Relaxed structures from a DFT study of W at the Σ3 (110) twist grain boundary in bcc Mo

They can include metastable forms and reference structures, such as a clean host or a free molecule. Learned potentials proposed many of the starting structures, and made any amorphous part.

A periodic cell (Mo155W), relaxed in r2SCAN with the first 24 atoms held:
156
Lattice="7.7178 5.4573 0 -7.7178 5.4573 0 -1.2939 -1.0299 29.1011" pbc="T T T"
Mo -3.859 4.106 0.008
Mo 3.859 4.106 0.008
Mo -3.859 6.834 0.008
Mo 3.859 6.834 0.008
Mo -1.278 2.285 0.075
Mo 1.276 3.164 0.08
Mo -1.278 5.014 0.075
Mo 6.44 5.014 0.075
Mo -6.442 5.892 0.08
Mo 1.276 5.893 0.08
Mo -1.278 7.742 0.075
Mo 1.276 8.621 0.08
Mo -3.873 1.317 26.81
Mo 1.288 2.204 26.816
Mo -3.873 4.046 26.81
Mo 3.845 4.046 26.81
Mo -6.43 4.932 26.816
Mo 1.288 4.933 26.816
Mo -3.873 6.774 26.81
Mo 1.288 7.661 26.816
Mo -1.293 0.379 26.88
Mo -1.293 3.108 26.88
Mo -1.293 5.836 26.88
Mo -1.293 8.565 26.88
Mo 0 1.361 2.286
Mo 2.575 2.276 2.272
Mo -2.574 3.18 2.272
Mo 0 4.09 2.286
Mo -5.143 5.005 2.272
Mo 2.575 5.005 2.272
Mo -2.574 5.909 2.272
Mo 5.144 5.909 2.272
Mo 0 6.819 2.286
Mo 2.575 7.734 2.273
Mo -2.574 8.637 2.272
Mo 0 9.547 2.286
Mo -1.288 2.276 4.501
Mo 1.288 3.179 4.5
Mo -3.859 4.092 4.495
Mo 3.859 4.092 4.495
Mo -1.288 5.004 4.501
Mo 6.43 5.004 4.501
Mo -6.43 5.908 4.5
Mo 1.288 5.908 4.5
Mo -3.859 6.821 4.495
Mo 3.859 6.821 4.495
Mo -1.288 7.733 4.501
Mo 1.288 8.637 4.5
Mo -0.001 1.363 6.729
Mo 2.575 2.272 6.73
Mo -2.576 3.183 6.729
Mo -0.001 4.092 6.729
Mo -5.143 5.001 6.73
Mo 2.575 5.001 6.73
Mo -2.576 5.912 6.728
Mo 5.141 5.912 6.728
Mo -0.001 6.821 6.729
Mo 2.575 7.729 6.73
Mo -2.576 8.641 6.729
Mo -0.001 9.549 6.729
Mo -1.289 2.276 8.959
Mo 1.286 3.18 8.958
Mo -3.861 4.092 8.963
Mo 3.857 4.092 8.964
Mo -1.289 5.005 8.959
Mo 6.428 5.005 8.959
Mo -6.432 5.909 8.958
Mo 1.286 5.909 8.958
Mo -3.861 6.821 8.964
Mo 3.857 6.821 8.964
Mo -1.289 7.734 8.959
Mo 1.286 8.637 8.957
Mo -0.002 1.366 11.173
Mo 2.572 2.275 11.186
Mo -2.576 3.18 11.186
Mo -0.002 4.094 11.173
Mo -5.146 5.004 11.186
Mo 2.572 5.003 11.186
Mo -2.576 5.908 11.186
Mo 5.141 5.908 11.186
Mo -0.002 6.823 11.172
Mo 2.572 7.733 11.186
Mo -2.577 8.637 11.186
Mo -0.002 9.551 11.173
Mo -1.278 2.294 13.38
Mo 1.274 3.17 13.386
Mo -3.861 4.078 13.45
Mo -1.277 5.023 13.378
Mo 6.44 5.022 13.38
Mo -6.443 5.898 13.384
Mo 1.277 5.898 13.383
Mo -3.861 6.808 13.449
Mo 3.858 6.807 13.45
Mo -1.279 7.751 13.378
Mo 1.276 8.626 13.385
Mo 3.858 4.078 13.451
Mo -0.004 1.313 15.681
Mo -2.586 2.213 15.743
Mo -0.006 4.043 15.682
Mo -2.588 4.942 15.741
Mo 5.133 4.943 15.744
Mo -5.144 5.831 15.75
Mo 2.577 5.831 15.75
Mo -0.003 6.768 15.679
Mo -2.585 7.67 15.743
Mo -0.004 9.5 15.68
Mo -5.142 3.103 15.751
Mo 2.575 3.103 15.751
Mo -1.289 0.387 17.943
Mo 1.279 2.212 17.943
Mo -1.29 3.115 17.943
Mo -6.439 4.942 17.943
Mo 1.282 4.94 17.944
W -1.289 5.844 17.942
Mo 1.279 7.67 17.943
Mo -1.289 8.575 17.943
Mo -3.862 4.026 17.954
Mo 3.856 4.027 17.954
Mo -3.864 6.755 17.954
Mo 3.856 6.755 17.954
Mo -0.006 1.301 20.16
Mo -2.575 2.211 20.167
Mo -5.151 3.116 20.165
Mo 2.566 3.116 20.166
Mo -0.007 4.03 20.159
Mo -2.576 4.941 20.168
Mo 5.143 4.941 20.166
Mo -5.153 5.845 20.166
Mo 2.567 5.845 20.166
Mo -0.005 6.758 20.162
Mo -2.574 7.669 20.165
Mo -0.006 9.488 20.16
Mo -1.291 0.39 22.401
Mo -3.863 1.303 22.396
Mo 1.277 2.207 22.395
Mo -1.291 3.119 22.402
Mo -3.864 4.031 22.396
Mo 3.855 4.031 22.395
Mo -6.44 4.935 22.395
Mo 1.278 4.935 22.395
Mo -1.291 5.847 22.403
Mo -3.863 6.76 22.396
Mo 1.278 7.664 22.396
Mo -1.291 8.576 22.402
Mo -0.008 1.303 24.618
Mo -2.576 2.206 24.618
Mo -5.153 3.121 24.607
Mo 2.565 3.121 24.607
Mo -7.726 4.032 24.618
Mo -0.008 4.032 24.618
Mo -2.577 4.935 24.618
Mo 5.141 4.935 24.618
Mo 2.565 5.85 24.606
Mo -5.153 5.85 24.607
Mo -0.008 6.76 24.618
Mo -2.577 7.664 24.618

A periodic cell (Mo155W), relaxed in r2SCAN with the first 24 atoms held:
156
Lattice="7.7178 5.4573 0 -7.7178 5.4573 0 -1.2939 -1.0299 29.1011" pbc="T T T"
Mo -3.859 4.106 0.008
Mo 3.859 4.106 0.008
Mo -3.859 6.834 0.008
Mo 3.859 6.834 0.008
Mo -1.278 2.285 0.075
Mo 1.276 3.164 0.08
Mo -1.278 5.014 0.075
Mo 6.44 5.014 0.075
Mo -6.442 5.892 0.08
Mo 1.276 5.893 0.08
Mo -1.278 7.742 0.075
Mo 1.276 8.621 0.08
Mo -3.873 1.317 26.81
Mo 1.288 2.204 26.816
Mo -3.873 4.046 26.81
Mo 3.845 4.046 26.81
Mo -6.43 4.932 26.816
Mo 1.288 4.933 26.816
Mo -3.873 6.774 26.81
Mo 1.288 7.661 26.816
Mo -1.293 0.379 26.88
Mo -1.293 3.108 26.88
Mo -1.293 5.836 26.88
Mo -1.293 8.565 26.88
Mo 0 1.361 2.286
Mo 2.575 2.275 2.272
Mo -2.574 3.179 2.272
Mo 0 4.089 2.286
Mo -5.143 5.004 2.272
Mo 2.575 5.004 2.272
Mo -2.573 5.908 2.272
Mo 5.144 5.908 2.272
Mo 0 6.818 2.286
Mo 2.575 7.733 2.273
Mo -2.574 8.636 2.272
Mo 0 9.546 2.286
Mo -1.288 2.273 4.501
Mo 1.288 3.178 4.5
Mo -3.859 4.09 4.495
Mo 3.859 4.09 4.495
Mo -1.288 5.002 4.501
Mo 6.43 5.002 4.501
Mo -6.43 5.906 4.5
Mo 1.288 5.906 4.5
Mo -3.859 6.819 4.495
Mo 3.859 6.819 4.495
Mo -1.288 7.731 4.501
Mo 1.288 8.635 4.5
Mo -0.001 1.36 6.729
Mo 2.575 2.269 6.73
Mo -2.576 3.18 6.728
Mo -0.001 4.089 6.73
Mo -5.143 4.998 6.73
Mo 2.575 4.998 6.73
Mo -2.576 5.909 6.729
Mo 5.142 5.909 6.729
Mo -0.001 6.818 6.729
Mo 2.575 7.726 6.73
Mo -2.576 8.638 6.729
Mo -0.001 9.546 6.729
Mo -1.29 2.272 8.958
Mo 1.286 3.176 8.958
Mo -3.86 4.088 8.963
Mo 3.857 4.088 8.964
Mo -1.289 5.001 8.958
Mo 6.428 5.001 8.958
Mo -6.432 5.905 8.956
Mo 1.286 5.905 8.958
Mo -3.86 6.817 8.963
Mo 3.857 6.817 8.964
Mo -1.289 7.73 8.959
Mo 1.286 8.633 8.957
Mo -0.003 1.361 11.171
Mo 2.572 2.27 11.187
Mo -2.576 3.175 11.186
Mo -0.002 4.09 11.173
Mo -5.145 4.998 11.184
Mo 2.572 4.999 11.187
Mo -2.575 5.904 11.186
Mo 5.14 5.903 11.186
Mo -0.002 6.818 11.173
Mo 2.572 7.727 11.186
Mo -2.576 8.632 11.185
Mo -0.002 9.546 11.174
Mo -1.277 2.286 13.382
Mo 1.276 3.162 13.386
Mo -1.277 5.015 13.381
Mo 6.437 5.013 13.379
W -6.443 5.893 13.384
Mo 1.276 5.891 13.384
Mo -3.86 6.805 13.447
Mo -1.278 7.743 13.38
Mo 1.276 8.619 13.385
Mo -3.863 4.077 13.452
Mo 3.857 4.077 13.452
Mo 3.858 6.805 13.452
Mo -0.002 1.316 15.681
Mo -2.585 2.221 15.745
Mo -0.003 4.045 15.681
Mo -2.583 4.95 15.745
Mo 5.135 4.951 15.747
Mo -0.003 6.774 15.681
Mo -2.582 7.679 15.746
Mo -0.001 9.504 15.679
Mo -5.14 3.107 15.753
Mo 2.579 3.111 15.753
Mo -5.138 5.838 15.756
Mo 2.577 5.837 15.752
Mo -1.288 0.392 17.946
Mo 1.282 2.218 17.946
Mo -1.287 3.12 17.943
Mo -6.438 4.946 17.945
Mo 1.281 4.947 17.944
Mo -1.287 5.849 17.944
Mo 1.28 7.675 17.944
Mo -1.287 8.579 17.943
Mo -3.86 4.031 17.956
Mo 3.857 4.032 17.955
Mo -3.86 6.76 17.956
Mo 3.857 6.76 17.956
Mo -0.005 1.304 20.16
Mo -2.574 2.217 20.167
Mo -5.151 3.12 20.166
Mo 2.567 3.12 20.166
Mo -0.005 4.033 20.16
Mo -2.573 4.945 20.167
Mo 5.144 4.945 20.167
Mo -5.15 5.848 20.166
Mo 2.567 5.848 20.166
Mo -0.005 6.761 20.16
Mo -2.574 7.674 20.167
Mo -0.005 9.49 20.16
Mo -1.29 0.392 22.402
Mo -3.862 1.305 22.396
Mo 1.278 2.208 22.395
Mo -1.29 3.121 22.402
Mo -3.863 4.034 22.396
Mo 3.855 4.034 22.396
Mo -6.44 4.937 22.395
Mo 1.278 4.937 22.395
Mo -1.29 5.85 22.402
Mo -3.862 6.763 22.396
Mo 1.278 7.666 22.395
Mo -1.29 8.578 22.402
Mo -0.008 1.304 24.618
Mo -2.576 2.207 24.618
Mo -5.152 3.122 24.607
Mo 2.565 3.123 24.607
Mo -7.725 4.033 24.618
Mo -0.008 4.033 24.618
Mo -2.576 4.936 24.618
Mo 5.142 4.936 24.618
Mo -5.152 5.851 24.607
Mo 2.565 5.851 24.607
Mo -0.008 6.762 24.618
Mo -2.576 7.665 24.618

A periodic cell (Mo155W), relaxed in r2SCAN with the first 24 atoms held:
156
Lattice="7.7178 5.4573 0 -7.7178 5.4573 0 -1.2939 -1.0299 29.1011" pbc="T T T"
Mo -3.859 4.106 0.008
Mo 3.859 4.106 0.008
Mo -3.859 6.834 0.008
Mo 3.859 6.834 0.008
Mo -1.278 2.285 0.075
Mo 1.276 3.164 0.08
Mo -1.278 5.014 0.075
Mo 6.44 5.014 0.075
Mo -6.442 5.892 0.08
Mo 1.276 5.893 0.08
Mo -1.278 7.742 0.075
Mo 1.276 8.621 0.08
Mo -3.873 1.317 26.81
Mo 1.288 2.204 26.816
Mo -3.873 4.046 26.81
Mo 3.845 4.046 26.81
Mo -6.43 4.932 26.816
Mo 1.288 4.933 26.816
Mo -3.873 6.774 26.81
Mo 1.288 7.661 26.816
Mo -1.293 0.379 26.88
Mo -1.293 3.108 26.88
Mo -1.293 5.836 26.88
Mo -1.293 8.565 26.88
Mo 0 1.363 2.286
Mo 2.575 2.277 2.272
Mo -2.574 3.181 2.273
Mo 0 4.091 2.286
Mo -5.143 5.006 2.273
Mo 2.575 5.006 2.273
Mo -2.574 5.91 2.272
Mo 5.144 5.91 2.272
Mo 0 6.82 2.286
Mo 2.575 7.735 2.273
Mo -2.574 8.639 2.272
Mo 0 9.549 2.286
Mo -1.288 2.278 4.501
Mo 1.288 3.182 4.5
Mo -3.859 4.094 4.495
Mo 3.859 4.094 4.495
Mo -1.288 5.006 4.501
Mo 6.43 5.006 4.501
Mo -6.43 5.91 4.5
Mo 1.288 5.91 4.5
Mo -3.859 6.823 4.495
Mo 3.859 6.823 4.495
Mo -1.288 7.735 4.501
Mo 1.288 8.639 4.5
Mo -0.001 1.367 6.73
Mo 2.575 2.275 6.73
Mo -2.576 3.187 6.729
Mo -0.001 4.095 6.729
Mo -5.143 5.004 6.73
Mo 2.575 5.004 6.731
Mo -2.576 5.916 6.728
Mo 5.142 5.915 6.728
Mo -0.001 6.824 6.729
Mo 2.575 7.733 6.731
Mo -2.576 8.644 6.729
Mo -0.001 9.553 6.729
Mo -1.289 2.28 8.959
Mo 1.286 3.184 8.957
Mo -3.861 4.097 8.963
Mo 3.857 4.096 8.963
Mo -1.289 5.009 8.957
Mo 6.428 5.009 8.959
Mo -6.432 5.913 8.957
Mo 1.286 5.913 8.957
Mo -3.861 6.825 8.963
Mo 3.857 6.826 8.964
Mo -1.289 7.738 8.959
Mo 1.286 8.641 8.958
Mo -0.002 1.37 11.173
Mo 2.572 2.28 11.187
Mo -2.576 3.186 11.188
Mo -0.001 4.099 11.171
Mo -5.148 5.008 11.186
Mo 2.573 5.009 11.186
Mo -2.577 5.914 11.184
Mo 5.141 5.914 11.187
Mo -0.002 6.828 11.174
Mo 2.572 7.738 11.186
Mo -2.577 8.643 11.185
Mo -0.002 9.557 11.173
Mo -1.279 2.3 13.381
Mo 1.275 3.177 13.387
Mo -3.86 4.083 13.447
W -1.278 5.029 13.381
Mo 6.439 5.03 13.379
Mo -6.442 5.905 13.386
Mo 1.278 5.907 13.385
Mo -1.278 7.761 13.38
Mo 1.276 8.634 13.386
Mo 3.857 4.081 13.451
Mo -3.859 6.809 13.452
Mo 3.857 6.809 13.451
Mo -0.006 1.31 15.682
Mo -2.589 2.207 15.746
Mo -0.007 4.04 15.681
Mo -2.59 4.936 15.749
Mo 5.131 4.939 15.744
Mo -0.009 6.764 15.681
Mo -2.587 7.667 15.745
Mo -0.006 9.495 15.682
Mo -5.146 3.095 15.752
Mo 2.575 3.097 15.752
Mo -5.145 5.825 15.752
Mo 2.573 5.824 15.754
Mo -1.291 0.383 17.944
Mo 1.277 2.21 17.944
Mo -1.292 3.111 17.946
Mo -6.441 4.938 17.944
Mo 1.278 4.937 17.946
Mo -1.291 5.841 17.945
Mo 1.277 7.666 17.943
Mo -1.291 8.57 17.944
Mo -3.865 4.021 17.956
Mo 3.854 4.021 17.955
Mo 3.854 6.75 17.955
Mo -3.864 6.75 17.955
Mo -0.008 1.297 20.16
Mo -2.576 2.209 20.167
Mo -5.153 3.113 20.166
Mo 2.565 3.112 20.166
Mo -0.008 4.026 20.16
Mo -2.576 4.938 20.167
Mo 5.142 4.938 20.167
Mo -5.153 5.842 20.166
Mo 2.565 5.841 20.166
Mo -0.008 6.755 20.16
Mo -2.576 7.667 20.167
Mo -0.008 9.483 20.16
Mo -1.292 0.388 22.402
Mo -3.864 1.301 22.396
Mo 1.276 2.204 22.396
Mo -1.292 3.116 22.402
Mo -3.864 4.029 22.396
Mo 3.853 4.029 22.396
Mo -6.441 4.933 22.396
Mo 1.276 4.933 22.396
Mo -1.292 5.845 22.402
Mo -3.864 6.758 22.396
Mo 1.276 7.662 22.395
Mo -1.292 8.574 22.402
Mo -0.009 1.302 24.618
Mo -2.577 2.205 24.618
Mo -5.153 3.12 24.607
Mo 2.564 3.12 24.607
Mo -7.726 4.031 24.618
Mo -0.009 4.031 24.618
Mo -2.577 4.934 24.618
Mo 5.141 4.934 24.618
Mo -5.153 5.849 24.607
Mo 2.564 5.849 24.607
Mo -0.009 6.759 24.618
Mo -2.577 7.662 24.618

A periodic cell (Mo155W), relaxed in r2SCAN with the first 24 atoms held:
156
Lattice="7.7178 5.4573 0 -7.7178 5.4573 0 -1.2939 -1.0299 29.1011" pbc="T T T"
Mo -3.859 4.106 0.008
Mo 3.859 4.106 0.008
Mo -3.859 6.834 0.008
Mo 3.859 6.834 0.008
Mo -1.278 2.285 0.075
Mo 1.276 3.164 0.08
Mo -1.278 5.014 0.075
Mo 6.44 5.014 0.075
Mo -6.442 5.892 0.08
Mo 1.276 5.893 0.08
Mo -1.278 7.742 0.075
Mo 1.276 8.621 0.08
Mo -3.873 1.317 26.81
Mo 1.288 2.204 26.816
Mo -3.873 4.046 26.81
Mo 3.845 4.046 26.81
Mo -6.43 4.932 26.816
Mo 1.288 4.933 26.816
Mo -3.873 6.774 26.81
Mo 1.288 7.661 26.816
Mo -1.293 0.379 26.88
Mo -1.293 3.108 26.88
Mo -1.293 5.836 26.88
Mo -1.293 8.565 26.88
Mo 0 1.364 2.286
Mo 2.574 2.279 2.272
Mo -2.574 3.182 2.272
Mo 0 4.092 2.286
Mo -5.143 5.007 2.272
Mo 2.574 5.007 2.272
Mo -2.574 5.911 2.272
Mo 5.144 5.911 2.272
Mo 0 6.821 2.286
Mo 2.574 7.736 2.272
Mo -2.574 8.64 2.272
Mo 0 9.55 2.286
Mo -1.289 2.279 4.501
Mo 1.287 3.183 4.5
Mo -3.86 4.096 4.495
Mo 3.858 4.096 4.495
Mo -1.289 5.008 4.501
Mo 6.429 5.008 4.501
Mo -6.431 5.912 4.5
Mo 1.287 5.912 4.5
Mo -3.86 6.825 4.495
Mo 3.858 6.825 4.495
Mo -1.289 7.737 4.501
Mo 1.287 8.641 4.5
Mo -0.002 1.369 6.729
Mo 2.573 2.278 6.73
Mo -2.578 3.189 6.728
Mo -0.002 4.098 6.729
Mo -5.144 5.007 6.73
Mo 2.573 5.007 6.73
Mo -2.578 5.918 6.728
Mo 5.14 5.918 6.728
Mo -0.002 6.827 6.729
Mo 2.573 7.735 6.73
Mo -2.578 8.647 6.728
Mo -0.002 9.555 6.729
Mo -1.291 2.284 8.958
Mo 1.284 3.188 8.957
Mo -3.863 4.1 8.963
Mo 3.855 4.1 8.963
Mo -1.291 5.012 8.958
Mo 6.426 5.012 8.958
Mo -6.434 5.916 8.957
Mo 1.284 5.916 8.957
Mo -3.863 6.829 8.963
Mo 3.855 6.829 8.963
Mo -1.291 7.741 8.958
Mo 1.284 8.645 8.957
Mo -0.005 1.375 11.172
Mo 2.568 2.285 11.184
Mo -2.579 3.189 11.187
Mo -0.004 4.104 11.173
Mo -5.148 5.012 11.185
Mo 2.569 5.013 11.186
Mo -2.578 5.917 11.184
Mo 5.139 5.917 11.186
Mo -0.004 6.832 11.173
Mo 2.569 7.741 11.187
Mo -2.579 8.645 11.186
Mo -0.005 9.56 11.172
Mo -1.282 2.306 13.379
Mo 1.272 3.183 13.383
Mo 3.855 4.085 13.449
Mo -1.281 5.035 13.378
Mo 6.436 5.034 13.38
Mo -6.448 5.91 13.38
Mo 1.274 5.908 13.385
Mo -3.863 6.813 13.45
Mo 3.855 6.815 13.45
Mo -1.279 7.762 13.38
Mo 1.273 8.637 13.384
Mo -3.865 4.088 13.451
Mo -0.004 1.311 15.684
Mo -2.585 2.208 15.743
Mo -0.004 4.042 15.68
Mo -2.583 4.936 15.744
Mo 5.132 4.938 15.743
W -5.142 5.827 15.749
Mo -0.005 6.77 15.68
Mo -2.586 7.666 15.742
Mo -0.002 9.499 15.68
Mo -5.143 3.095 15.751
Mo 2.575 3.097 15.75
Mo 2.575 5.825 15.751
Mo -1.291 0.385 17.944
Mo 1.279 2.209 17.943
Mo -1.29 3.113 17.944
Mo -6.439 4.938 17.947
Mo 1.279 4.939 17.943
Mo -1.289 5.841 17.944
Mo 1.278 7.666 17.945
Mo -1.289 8.571 17.944
Mo -3.863 4.023 17.953
Mo 3.855 4.024 17.955
Mo -3.861 6.752 17.957
Mo 3.856 6.751 17.954
Mo -0.007 1.298 20.16
Mo -2.575 2.211 20.166
Mo -5.152 3.113 20.166
Mo 2.566 3.114 20.166
Mo -0.006 4.026 20.159
Mo -2.575 4.939 20.167
Mo 5.143 4.939 20.167
Mo -5.152 5.842 20.167
Mo 2.566 5.842 20.165
Mo -0.007 6.756 20.16
Mo -2.574 7.668 20.167
Mo -0.007 9.484 20.161
Mo -1.291 0.389 22.401
Mo -3.864 1.301 22.396
Mo 1.277 2.205 22.395
Mo -1.291 3.117 22.402
Mo -3.864 4.03 22.396
Mo 3.854 4.03 22.396
Mo -6.441 4.933 22.396
Mo 1.277 4.933 22.395
Mo -1.292 5.846 22.401
Mo -3.863 6.759 22.396
Mo 1.277 7.662 22.395
Mo -1.291 8.575 22.402
Mo -0.008 1.302 24.618
Mo -2.577 2.205 24.618
Mo -5.153 3.12 24.607
Mo 2.565 3.121 24.607
Mo -7.726 4.031 24.618
Mo -0.008 4.031 24.618
Mo -2.577 4.934 24.618
Mo 5.141 4.934 24.618
Mo -5.153 5.849 24.607
Mo 2.565 5.849 24.607
Mo -0.008 6.759 24.618
Mo -2.577 7.663 24.618

A periodic cell (Mo155W), relaxed in r2SCAN with the first 24 atoms held:
156
Lattice="7.7178 5.4573 0 -7.7178 5.4573 0 -1.2939 -1.0299 29.1011" pbc="T T T"
Mo -3.859 4.106 0.008
Mo 3.859 4.106 0.008
Mo -3.859 6.834 0.008
Mo 3.859 6.834 0.008
Mo -1.278 2.285 0.075
Mo 1.276 3.164 0.08
Mo -1.278 5.014 0.075
Mo 6.44 5.014 0.075
Mo -6.442 5.892 0.08
Mo 1.276 5.893 0.08
Mo -1.278 7.742 0.075
Mo 1.276 8.621 0.08
Mo -3.873 1.317 26.81
Mo 1.288 2.204 26.816
Mo -3.873 4.046 26.81
Mo 3.845 4.046 26.81
Mo -6.43 4.932 26.816
Mo 1.288 4.933 26.816
Mo -3.873 6.774 26.81
Mo 1.288 7.661 26.816
Mo -1.293 0.379 26.88
Mo -1.293 3.108 26.88
Mo -1.293 5.836 26.88
Mo -1.293 8.565 26.88
Mo 0 1.361 2.286
Mo 2.575 2.276 2.273
Mo -2.574 3.179 2.272
Mo 0 4.09 2.286
Mo -5.143 5.004 2.272
Mo 2.575 5.005 2.272
Mo -2.573 5.908 2.273
Mo 5.144 5.908 2.273
Mo 0 6.818 2.286
Mo 2.575 7.733 2.273
Mo -2.573 8.637 2.272
Mo 0 9.547 2.286
Mo -1.288 2.274 4.501
Mo 1.288 3.178 4.5
Mo -3.859 4.091 4.495
Mo 3.859 4.091 4.495
Mo -1.288 5.003 4.501
Mo 6.43 5.003 4.501
Mo -6.43 5.907 4.5
Mo 1.288 5.907 4.5
Mo -3.859 6.82 4.495
Mo 3.859 6.82 4.495
Mo -1.287 7.732 4.501
Mo 1.288 8.636 4.5
Mo 0 1.362 6.729
Mo 2.574 2.271 6.73
Mo -2.576 3.182 6.729
Mo 0 4.09 6.729
Mo -5.143 4.999 6.731
Mo 2.575 4.999 6.73
Mo -2.576 5.911 6.727
Mo 5.142 5.91 6.729
Mo -0.001 6.819 6.73
Mo 2.575 7.728 6.731
Mo -2.576 8.639 6.729
Mo -0.001 9.547 6.73
Mo -1.288 2.273 8.958
Mo 1.286 3.178 8.958
Mo -3.86 4.091 8.965
Mo 3.857 4.091 8.963
Mo -1.288 5.003 8.958
Mo 6.429 5.002 8.959
Mo -6.432 5.907 8.957
Mo 1.288 5.907 8.957
Mo -3.861 6.819 8.963
Mo 3.858 6.819 8.964
Mo -1.289 7.73 8.96
Mo 1.287 8.635 8.958
Mo -0.001 1.363 11.174
Mo 2.573 2.272 11.188
Mo -2.575 3.176 11.187
Mo -0.002 4.091 11.174
Mo -5.148 5 11.187
Mo 2.573 5.001 11.188
W -2.576 5.906 11.188
Mo 5.142 5.905 11.187
Mo 0 6.82 11.174
Mo 2.573 7.729 11.187
Mo -2.576 8.636 11.187
Mo -0.001 9.549 11.174
Mo -1.276 2.287 13.381
Mo 1.277 3.165 13.385
Mo -3.858 4.079 13.45
Mo -1.274 5.016 13.384
Mo 6.441 5.018 13.381
Mo -6.442 5.894 13.386
Mo 1.278 5.894 13.386
Mo -1.277 7.745 13.38
Mo 1.277 8.623 13.385
Mo 3.858 4.078 13.452
Mo -3.861 6.805 13.452
Mo 3.858 6.806 13.451
Mo -0.004 1.313 15.682
Mo -2.584 2.219 15.745
Mo -0.003 4.043 15.681
Mo -2.586 4.948 15.747
Mo 5.133 4.946 15.745
Mo -0.003 6.772 15.682
Mo -2.583 7.676 15.747
Mo -0.004 9.499 15.681
Mo -5.14 3.106 15.751
Mo 2.577 3.105 15.751
Mo -5.142 5.835 15.754
Mo 2.577 5.835 15.752
Mo -1.288 0.39 17.944
Mo 1.28 2.216 17.944
Mo -1.288 3.119 17.944
Mo -6.438 4.944 17.944
Mo 1.28 4.944 17.944
Mo -1.288 5.847 17.944
Mo 1.28 7.673 17.944
Mo -1.288 8.576 17.944
Mo -3.861 4.029 17.955
Mo 3.856 4.029 17.955
Mo -3.861 6.758 17.956
Mo 3.856 6.757 17.955
Mo -0.006 1.302 20.16
Mo -2.574 2.215 20.167
Mo -5.151 3.118 20.166
Mo 2.567 3.118 20.166
Mo -0.006 4.031 20.16
Mo -2.574 4.943 20.167
Mo 5.144 4.943 20.167
Mo -5.151 5.847 20.166
Mo 2.567 5.847 20.166
Mo -0.005 6.76 20.16
Mo -2.574 7.672 20.167
Mo -0.005 9.488 20.16
Mo -1.291 0.391 22.402
Mo -3.863 1.304 22.396
Mo 1.278 2.208 22.395
Mo -1.291 3.12 22.402
Mo -3.863 4.033 22.396
Mo 3.855 4.033 22.396
Mo -6.44 4.936 22.395
Mo 1.278 4.936 22.395
Mo -1.291 5.849 22.402
Mo -3.863 6.762 22.396
Mo 1.278 7.665 22.395
Mo -1.291 8.577 22.402
Mo -0.008 1.304 24.618
Mo -2.576 2.207 24.618
Mo -5.153 3.122 24.607
Mo 2.565 3.122 24.607
Mo -7.726 4.032 24.618
Mo -0.008 4.032 24.618
Mo -2.576 4.935 24.618
Mo 5.141 4.935 24.618
Mo -5.152 5.851 24.607
Mo 2.565 5.851 24.607
Mo -0.008 6.761 24.618
Mo -2.576 7.664 24.618
